Relaxed point defects in CsDy5S8 (C2/m)

Each is one defect in a periodic cell, named by the atoms that it adds and removes. Nearby atoms may have rearranged, and its site needn't be the most stable one. Unless it was free, the lattice is the bulk crystal's, which may come from another functional.

One interstitial Te atom (Cs4Dy20S32Te, charge -2), loosely relaxed in r2SCAN+rVV10:
57
Lattice="-10.1297 -5.9594 -0.104 -7.793 1.9865 -9.3866 2.3367 -7.9458 -9.2826" pbc="T T T"
S -14.797 -10.034 -15.867
S -7.936 -5.918 -15.386
S -10.622 -7.951 -15.113
Dy -13.407 -7.948 -14.705
Dy -3.393 -5.975 -14.527
Dy -6.646 -7.905 -14.086
Dy -6.626 -3.983 -13.994
Dy -9.83 -9.909 -13.504
Dy -9.852 -5.977 -13.488
S -12.458 -9.872 -12.847
S -15.492 -7.954 -12.781
S -12.476 -6.024 -12.844
S -5.427 -9.916 -12.721
S -2.375 -7.97 -12.668
S -5.343 -5.951 -12.685
S -8.726 -11.967 -12.241
S -8.628 -7.944 -12.168
S -8.761 -3.925 -12.22
Dy -13.467 -7.95 -10.964
Dy -13.14 -4.104 -11.016
Dy -3.004 -5.842 -10.925
Dy -3.589 -9.94 -10.736
S -14.521 -2.411 -9.829
S -4.37 -7.535 -9.737
Cs -17.574 -4.015 -9.617
S -14.377 -5.975 -9.516
Cs -7.387 -5.88 -9.517
S -11.256 -7.957 -9.395
S -4.269 -3.972 -9.433
S -1.279 -9.944 -9.29
S -11.185 -3.92 -9.259
Cs -8.328 -9.936 -9.224
Cs -8.298 -1.936 -9.206
S -1.066 -6.004 -9.148
Te -4.85 -9.92 -8.058
Dy -12.214 -5.948 -7.938
Dy -12.588 -1.919 -7.919
Dy -2.419 -8.017 -7.818
Dy -2.152 -3.988 -7.818
S -7.029 -7.847 -6.472
S -6.871 -3.939 -6.519
S -6.861 -0.036 -6.536
S -10.247 -5.989 -6.059
S -13.261 -3.986 -6.106
S -10.233 -2.02 -6.121
S -3.151 -5.952 -5.999
S -0.12 -3.96 -5.955
S -3.112 -1.986 -6.044
Dy -5.743 -5.954 -5.234
Dy -5.672 -1.986 -5.189
Dy -8.973 -3.995 -4.751
Dy -8.952 -7.947 -4.66
Dy -12.286 -5.967 -4.267
Dy -2.159 -3.963 -4.162
S -7.683 -5.957 -3.372
S -4.716 -3.951 -3.381
S -0.996 -1.985 -2.854

One interstitial Te atom (Cs4Dy20S32Te), loosely relaxed in r2SCAN+rVV10:
57
Lattice="-10.1297 -5.9594 -0.104 -7.793 1.9865 -9.3866 2.3367 -7.9458 -9.2826" pbc="T T T"
Te -7.9 -7.576 -18.076
S -14.701 -9.944 -15.824
S -10.878 -7.942 -15.415
S -7.926 -5.92 -15.293
Dy -13.453 -7.971 -14.603
Dy -3.347 -5.955 -14.444
Dy -6.666 -7.929 -13.983
Dy -6.66 -3.934 -13.939
Dy -9.944 -9.915 -13.559
Dy -9.938 -5.95 -13.454
S -12.508 -9.935 -12.696
S -15.486 -7.92 -12.745
S -12.515 -5.981 -12.729
S -5.433 -9.93 -12.645
S -2.398 -7.939 -12.588
S -5.411 -5.954 -12.616
S -8.762 -11.873 -12.208
S -8.764 -7.953 -12.216
S -8.759 -3.962 -12.176
Dy -3.473 -9.971 -10.869
Dy -13.445 -7.966 -10.899
Dy -13.398 -3.991 -10.916
Dy -3.391 -5.953 -10.772
S -14.482 -5.963 -9.486
Cs -7.423 -2.036 -9.475
S -14.367 -1.995 -9.384
S -11.298 -7.958 -9.289
S -4.299 -8.002 -9.321
Cs -8.041 -5.971 -9.274
S -11.217 -4.148 -9.334
S -4.388 -3.959 -9.328
Cs -8.18 -9.953 -9.224
S -1.233 -5.858 -9.192
Dy -12.049 -2.006 -8.032
Dy -12.352 -5.972 -7.854
Dy -2.271 -7.734 -7.657
Dy -2.234 -3.912 -7.701
S -6.861 -7.989 -6.519
S -6.923 -3.978 -6.496
S -6.885 0.025 -6.452
S -10.256 -5.955 -6.073
S -13.243 -3.941 -6.118
S -10.218 -2.033 -6.006
S -3.119 -5.896 -5.879
S -0.195 -3.971 -5.86
S -3.138 -1.963 -5.882
Dy -5.728 -5.978 -5.247
Dy -5.736 -1.997 -5.214
Dy -8.968 -7.95 -4.765
Dy -9 -4.01 -4.688
Dy -12.266 -5.909 -4.188
Dy -2.187 -3.842 -3.851
S -4.876 -4.047 -3.461
S -7.697 -5.986 -3.361
S -0.776 -1.83 -2.849
S -3.354 -2.977 -1.175
Cs -9.503 -5.741 -0.259

One interstitial Te atom (Cs4Dy20S32Te, charge +2), loosely relaxed in r2SCAN+rVV10:
57
Lattice="-10.1297 -5.9594 -0.104 -7.793 1.9865 -9.3866 2.3367 -7.9458 -9.2826" pbc="T T T"
Cs -5.526 -5.953 -18.61
S -14.674 -9.933 -15.851
S -10.909 -7.903 -15.408
S -7.91 -5.896 -15.342
Dy -13.482 -7.941 -14.61
Dy -3.361 -5.963 -14.481
Dy -6.678 -7.925 -14.049
Dy -6.587 -3.946 -13.978
Dy -9.902 -9.925 -13.521
Dy -9.955 -5.944 -13.53
S -12.477 -9.938 -12.766
S -12.517 -5.913 -12.758
S -5.489 -9.918 -12.693
S -15.472 -7.93 -12.713
S -2.401 -7.994 -12.626
S -5.395 -5.967 -12.633
S -8.764 -11.94 -12.275
S -8.765 -7.91 -12.269
S -8.758 -3.906 -12.203
Dy -13.301 -7.944 -10.973
Dy -13.641 -3.94 -10.992
Dy -3.583 -9.942 -10.853
Dy -3.289 -5.988 -10.849
Te -9.944 -1.943 -10.591
S -14.299 -5.95 -9.462
Cs -7.516 -5.964 -9.474
S -11.325 -3.849 -9.469
S -11.143 -7.921 -9.385
S -4.193 -3.98 -9.404
S -4.467 -11.932 -9.349
Cs -7.999 -9.936 -9.304
S -4.303 -7.934 -9.325
S -1.08 -6.003 -9.294
Cs -6.803 -1.951 -9.229
Dy -12.152 -5.994 -7.911
Dy -2.036 -3.967 -7.864
Dy -2.119 -7.882 -7.786
Dy -12.471 -1.982 -7.828
S -6.906 -7.968 -6.5
S -6.912 -3.975 -6.514
S -6.895 0.031 -6.475
S -10.289 -1.967 -6.152
S -3.134 -5.951 -6.057
S -13.251 -4.007 -6.133
S -3.142 -1.978 -6.069
S -10.242 -6.022 -6.047
S -0.102 -4.001 -5.959
Dy -5.734 -5.958 -5.256
Dy -5.736 -1.985 -5.213
Dy -9.031 -3.96 -4.795
Dy -8.947 -7.996 -4.739
Dy -12.308 -5.949 -4.26
Dy -2.267 -3.964 -4.261
S -7.802 -5.951 -3.41
S -4.864 -3.968 -3.433
S -0.964 -2.029 -2.82
S -3.569 -2.068 -0.091

One interstitial Te atom (Cs4Dy20S32Te, charge +4), relaxed in r2SCAN+rVV10:
57
Lattice="-10.1297 -5.9594 -0.104 -7.793 1.9865 -9.3866 2.3367 -7.9458 -9.2826" pbc="T T T"
S -14.511 -9.788 -15.913
S -11.196 -7.962 -15.781
S -7.887 -5.999 -15.322
Dy -3.296 -5.996 -14.53
Dy -13.533 -7.953 -14.152
Dy -6.672 -3.944 -14.023
Dy -6.617 -7.96 -13.925
Dy -9.908 -10.074 -13.53
Dy -9.912 -5.83 -13.489
S -12.479 -9.921 -12.653
S -2.355 -7.892 -12.663
S -12.481 -5.98 -12.657
S -5.356 -5.897 -12.714
S -5.303 -9.945 -12.629
S -15.634 -7.934 -12.64
S -8.865 -7.952 -12.362
S -8.698 -11.958 -12.27
S -8.7 -3.924 -12.269
Dy -3.07 -9.936 -11.004
Dy -13.472 -4.071 -10.975
Dy -3.401 -5.872 -10.87
Dy -13.628 -7.952 -10.726
Cs -17.789 -3.996 -9.581
Cs -8.557 -9.898 -9.476
S -11.234 -4.028 -9.506
S -14.366 -1.897 -9.455
S -11.358 -7.954 -9.394
S -14.519 -5.881 -9.39
Cs -7.984 -5.935 -9.355
S -1.186 -5.908 -9.382
Cs -7.737 -1.969 -9.392
S -11.119 0.008 -9.425
S -4.24 -8.048 -9.336
S -4.45 -4.048 -9.303
Te -5.291 -9.937 -7.998
Dy -11.973 -2.061 -8.013
Dy -1.865 -7.879 -7.886
Dy -12.236 -5.95 -7.93
Dy -2.212 -3.97 -7.81
S -6.701 -8.102 -6.54
S -6.857 -4.007 -6.511
S -6.906 0.044 -6.484
S -13.199 -3.933 -6.172
S -10.173 -5.96 -6.134
S -10.219 -1.953 -6.053
S -3.065 -6.011 -6.043
S -0.081 -3.983 -6.047
S -3.103 -1.979 -6.019
Dy -5.623 -5.935 -5.253
Dy -5.703 -1.972 -5.305
Dy -9.028 -7.952 -4.755
Dy -8.916 -3.983 -4.731
Dy -12.242 -5.963 -4.3
Dy -2.123 -3.939 -4.181
S -7.672 -6.008 -3.436
S -4.692 -4.025 -3.385
S -0.929 -1.974 -2.922

One interstitial Te atom (Cs4Dy20S32Te, charge -1, atomic moments summing to 0.7 μB), loosely relaxed in r2SCAN+rVV10:
57
Lattice="-10.1297 -5.9594 -0.104 -7.793 1.9865 -9.3866 2.3367 -7.9458 -9.2826" pbc="T T T"
S -14.752 -10.026 -15.871
S -7.917 -5.93 -15.386
S -10.681 -7.945 -15.157
Dy -13.422 -7.945 -14.722
Dy -3.375 -5.989 -14.521
Dy -6.634 -7.918 -14.068
Dy -6.623 -3.976 -14.002
Dy -9.845 -9.915 -13.51
Dy -9.859 -5.967 -13.488
S -12.464 -9.879 -12.836
S -15.475 -7.948 -12.81
S -12.474 -6.019 -12.831
S -5.42 -9.924 -12.694
S -5.342 -5.952 -12.673
S -2.376 -7.965 -12.636
S -8.727 -11.958 -12.248
S -8.645 -7.942 -12.195
S -8.739 -3.932 -12.227
Dy -13.477 -7.951 -10.959
Dy -13.201 -4.112 -11.014
Dy -3.086 -5.833 -10.918
Dy -3.526 -9.936 -10.77
S -14.506 -2.421 -9.695
S -4.356 -7.526 -9.566
Cs -17.634 -4.02 -9.6
S -14.395 -5.983 -9.509
Cs -7.463 -5.886 -9.488
S -11.275 -7.948 -9.393
S -4.305 -3.958 -9.422
Cs -8.428 -9.932 -9.271
S -1.244 -9.946 -9.3
S -11.185 -3.927 -9.29
S -1.087 -5.996 -9.18
Cs -8.207 -1.951 -9.228
Te -4.97 -9.937 -8.241
Dy -12.223 -5.946 -7.938
Dy -12.489 -1.937 -7.929
Dy -2.298 -7.999 -7.822
Dy -2.173 -3.977 -7.821
S -6.976 -7.852 -6.476
S -6.868 -3.941 -6.506
S -6.862 -0.035 -6.528
S -10.239 -5.984 -6.069
S -13.25 -3.977 -6.107
S -10.232 -2.012 -6.125
S -3.13 -5.959 -6.002
S -0.119 -3.965 -5.967
S -3.112 -1.986 -6.031
Dy -5.716 -5.941 -5.229
Dy -5.673 -1.985 -5.19
Dy -8.957 -7.946 -4.684
Dy -8.972 -3.994 -4.747
Dy -12.278 -5.969 -4.26
Dy -2.145 -3.964 -4.152
S -7.678 -5.959 -3.372
S -4.712 -3.952 -3.358
S -0.973 -1.986 -2.858

One interstitial Te atom (Cs4Dy20S32Te, charge +1, atomic moments summing to 0.7 μB), loosely relaxed in r2SCAN+rVV10:
57
Lattice="-10.1297 -5.9594 -0.104 -7.793 1.9865 -9.3866 2.3367 -7.9458 -9.2826" pbc="T T T"
S -14.641 -9.931 -15.895
S -10.924 -7.945 -15.431
S -7.92 -5.945 -15.435
Dy -13.494 -7.943 -14.609
Dy -3.333 -5.961 -14.512
Dy -6.659 -7.923 -14.097
Dy -6.619 -3.988 -14.051
Dy -9.917 -9.945 -13.56
Dy -9.93 -5.993 -13.578
S -12.481 -9.935 -12.763
S -12.503 -5.907 -12.759
S -5.477 -9.906 -12.699
S -15.465 -7.966 -12.724
S -5.379 -5.97 -12.698
S -2.392 -7.957 -12.627
S -8.75 -11.93 -12.284
S -8.744 -7.957 -12.305
S -8.681 -4.078 -12.313
Dy -13.285 -7.933 -10.974
Dy -13.625 -3.945 -10.984
Dy -3.351 -5.944 -10.851
Dy -3.557 -9.871 -10.824
Te -10.006 -2.117 -10.403
S -14.328 -5.954 -9.466
S -11.308 -4.014 -9.497
S -14.526 -1.988 -9.455
Cs -7.755 -9.923 -9.432
S -11.142 -7.915 -9.363
S -4.465 -7.863 -9.369
Cs -7.813 -5.938 -9.37
S -4.2 -3.929 -9.382
S -1.344 -9.753 -9.334
S -1.134 -5.966 -9.302
Cs -6.772 -1.938 -9.28
Cs 2.217 -7.937 -9.225
Dy -12.205 -6.02 -7.864
Dy -12.316 -1.91 -7.925
Dy -2.255 -7.833 -7.804
Dy -2.031 -3.96 -7.832
S -6.918 -7.951 -6.466
S -6.892 -3.96 -6.506
S -6.844 0.007 -6.496
S -10.257 -1.993 -6.161
S -10.227 -6.014 -6.052
S -13.22 -3.98 -6.149
S -3.147 -5.909 -6.009
S -3.116 -1.985 -6.012
S -0.115 -3.976 -5.923
Dy -5.727 -5.947 -5.231
Dy -5.699 -1.993 -5.184
Dy -9.008 -3.963 -4.788
Dy -8.976 -7.999 -4.682
Dy -12.285 -5.976 -4.225
Dy -2.219 -4.022 -4.115
S -7.796 -5.944 -3.383
S -4.853 -3.954 -3.399
S -0.967 -2.021 -2.784

One interstitial Te atom (Cs4Dy20S32Te, charge +3, atomic moments summing to 0.7 μB), loosely relaxed in r2SCAN+rVV10:
57
Lattice="-10.1297 -5.9594 -0.104 -7.793 1.9865 -9.3866 2.3367 -7.9458 -9.2826" pbc="T T T"
Cs -5.524 -5.933 -18.594
S -14.677 -9.929 -15.845
S -10.911 -7.892 -15.399
S -7.913 -5.894 -15.339
Dy -13.484 -7.944 -14.6
Dy -3.37 -5.963 -14.476
Dy -6.677 -7.924 -14.051
Dy -6.579 -3.95 -13.984
Dy -9.902 -9.928 -13.498
Dy -9.963 -5.964 -13.532
S -12.484 -9.939 -12.762
S -5.471 -9.933 -12.695
S -15.492 -7.927 -12.71
S -12.518 -5.904 -12.744
S -2.4 -7.991 -12.616
S -5.412 -5.962 -12.626
S -8.746 -11.945 -12.274
S -8.754 -7.906 -12.268
S -8.834 -3.853 -12.213
Dy -13.318 -7.94 -10.979
Dy -13.675 -3.969 -10.965
Dy -3.31 -5.983 -10.851
Dy -3.602 -9.917 -10.836
Te -10.035 -1.962 -10.597
Cs -7.511 -5.977 -9.453
S -11.332 -3.839 -9.455
S -11.138 -7.902 -9.416
S -14.325 -5.967 -9.438
S -4.195 -3.969 -9.397
S -4.465 -11.927 -9.344
Cs -7.948 -9.929 -9.324
S -4.309 -7.927 -9.304
S -1.071 -6.014 -9.331
Cs -6.864 -1.972 -9.255
Dy -12.165 -6.019 -7.902
Dy -1.995 -3.969 -7.932
Dy -2.114 -7.861 -7.789
Dy -12.51 -1.984 -7.784
S -6.895 -7.958 -6.49
S -6.86 -3.97 -6.474
S -6.886 0.017 -6.475
S -3.135 -5.952 -6.089
S -13.257 -4.018 -6.12
S -10.297 -1.967 -6.143
S -3.136 -1.98 -6.098
S -10.248 -6.025 -6.041
S -0.045 -3.994 -6.021
Dy -5.717 -5.979 -5.235
Dy -5.714 -1.957 -5.197
Dy -9.022 -3.96 -4.809
Dy -8.933 -7.986 -4.744
Dy -2.206 -3.966 -4.436
Dy -12.312 -5.927 -4.251
S -7.794 -5.94 -3.405
S -4.726 -3.962 -3.33
S -1.04 -2.088 -2.834
S -3.561 -2.094 -0.068
